Relaxed structures: In0.625Al0.375P/In0.375Ga0.625As0.9375P0.0625 on In0.5Al0.5P(001)

Each layer is strained to the substrate's lattice, and an alloy is one quasirandom cell.

Bulk In0.625Al0.375P, strained in its (001) plane (In0.625Al0.375P), relaxed in r2SCAN+rVV10:
{"group": "Pm", "cell": {"a": 8.024, "b": 8.024, "c": 11.54, "beta": 90.0}, "sites": [["Al", "1a", 0.5042, 0, 0.5678], ["Al", "1b", 0.5037, 0.5, 0.5671], ["Al", "1b", 0.5038, 0.5, 0.0578], ["Al", "1b", 0.9956, 0.5, 0.5666], ["Al", "2c", 0.7458, 0.254, 0.8081], ["In", "1a", 0.5038, 0, 0.0577], ["In", "1a", 0.9945, 0, 0.5673], ["In", "1a", 0.9964, 0, 0.0576], ["In", "1b", 0.9963, 0.5, 0.0576], ["In", "2c", 0.2545, 0.2547, 0.8081], ["In", "2c", 0.2549, 0.2545, 0.3169], ["In", "2c", 0.7457, 0.2546, 0.3176], ["P", "1a", 0.25, 0, 0.1875], ["P", "1a", 0.2631, 0, 0.682], ["P", "1a", 0.7354, 0, 0.6972], ["P", "1a", 0.7502, 0, 0.1919], ["P", "1b", 0.2496, 0.5, 0.6721], ["P", "1b", 0.2636, 0.5, 0.1774], ["P", "1b", 0.7361, 0.5, 0.1817], ["P", "1b", 0.7494, 0.5, 0.6874], ["P", "2c", 0.5016, 0.25, 0.4555], ["P", "2c", 0.5128, 0.2637, 0.935], ["P", "2c", 0.9878, 0.25, 0.9248], ["P", "2c", 0.999, 0.2638, 0.4456]]}

Bulk In0.375Ga0.625As0.9375P0.0625, strained in its (001) plane (15 As, 10 Ga, 6 In and 1 P atoms), relaxed in r2SCAN+rVV10:
32
Lattice="8.0243 0 0 0 8.0243 0 0 0 11.8545" pbc="T T T"
In 4.012 0.046 0.796
In 0 0.056 0.79
In 0.007 3.964 0.773
Ga 4.005 3.964 0.787
As 2.105 3.992 2.309
As 5.919 3.991 2.309
As 2.005 0.009 2.427
As 6.019 0.008 2.426
Ga 2.037 2.036 3.76
Ga 5.981 2.028 3.767
Ga 2.038 5.979 3.763
Ga 5.982 5.985 3.772
As 0.002 2.095 5.094
As 0.003 5.922 5.141
As 4.003 2.002 5.202
As 4.002 6.028 5.249
Ga 0.002 3.977 6.608
Ga 4.01 3.984 6.616
In 0.041 0.027 6.658
Ga 3.97 0.038 6.663
As 2.007 3.929 8.013
As 6.018 3.927 8.011
P 2.116 0.097 8.12
As 5.911 0.089 8.123
Ga 2.048 2.003 9.525
In 2.052 6.032 9.542
Ga 5.984 2.045 9.567
In 5.978 5.984 9.586
As 0.012 2.002 10.907
As 4.006 2.103 11.034
As 0.015 6.031 11.106
As 4.001 5.918 11.232

A superlattice of the two layers (7 Al, 23 As, 15 Ga, 26 In and 25 P atoms), relaxed in r2SCAN:
96
Lattice="8.0243 0 0 0 8.0243 0 0 0 35.091" pbc="T T T"
In 0.011 4.021 0.721
Al 4.003 4.021 0.696
In 0.012 8.009 0.672
In 4.006 8.01 0.708
P 2.124 4.018 2.12
P 5.902 4.018 2.079
P 1.999 8.016 2.227
P 6.031 8.016 2.19
In 5.983 2.039 3.643
In 2.046 2.037 3.697
In 2.046 5.985 3.711
In 5.983 5.983 3.656
P 8 2.118 5.142
P 8 5.905 5.151
P 4.043 2.004 5.258
P 4.043 6.019 5.268
Al 4.052 0.002 6.547
In 7.972 0.002 6.539
Al 4.049 4.01 6.54
Al 7.982 4.01 6.533
P 2.002 4.011 7.733
P 2.11 0.001 7.846
P 6.016 4.011 7.921
P 5.9 0.001 8.033
In 2.041 2.043 9.298
Al 5.986 2.037 9.296
In 2.041 5.981 9.297
Al 5.986 5.987 9.296
P 7.923 1.996 10.635
P 7.923 6.029 10.636
P 4.119 2.122 10.746
P 4.118 5.902 10.746
In 4.049 0.001 12.137
In 7.984 4.012 12.14
In 7.982 0.001 12.179
Al 4.051 4.011 12.161
P 2.103 4.01 13.5
P 2.024 0.003 13.63
P 5.917 4.01 13.59
P 5.993 0.003 13.718
In 2.046 2.05 15.105
In 2.046 5.975 15.094
In 5.979 2.049 15.167
In 5.979 5.976 15.158
P 0.017 2.032 16.598
P 0.017 5.996 16.58
P 3.994 2.106 16.723
P 3.994 5.918 16.707
In 0.002 4.023 18.129
Ga 4.005 4.019 18.101
In 0.009 8.02 18.075
In 3.999 8.016 18.118
As 2.113 4.025 19.626
As 5.906 4.026 19.627
As 1.992 8.007 19.733
As 6.027 8.007 19.712
Ga 2.035 2.036 21.029
Ga 5.98 2.024 21.031
Ga 2.036 5.983 21.089
Ga 5.98 5.996 21.091
As 8.023 2.092 22.359
As 0 5.925 22.444
As 4.003 1.999 22.466
As 4.003 6.033 22.551
In 0.037 0.035 23.936
Ga 3.967 0.047 23.936
Ga -0.001 3.967 23.876
Ga 4.011 3.977 23.884
As 2.005 3.926 25.272
As 6.019 3.924 25.272
P 2.116 0.099 25.382
As 5.907 0.091 25.388
Ga 2.049 2.003 26.774
Ga 5.987 2.045 26.818
In 2.052 6.031 26.795
In 5.981 5.982 26.841
As 0.015 1.992 28.144
As 4.006 2.113 28.267
As 0.017 6.048 28.356
As 4.002 5.909 28.477
In 0.014 3.959 29.837
In -0.001 0.069 29.903
In 4.016 0.055 29.859
Ga 4.005 3.956 29.886
As 2.091 3.974 31.385
As 5.94 3.975 31.37
As 2.031 0.023 31.503
As 5.996 0.022 31.509
Ga 2.045 5.979 32.8
Ga 5.983 5.973 32.803
Ga 2.045 2.033 32.86
Ga 5.982 2.039 32.861
As 0.005 5.987 34.138
As 0.004 2.029 34.183
As 4.01 2.098 34.301
As 4.01 5.92 34.257
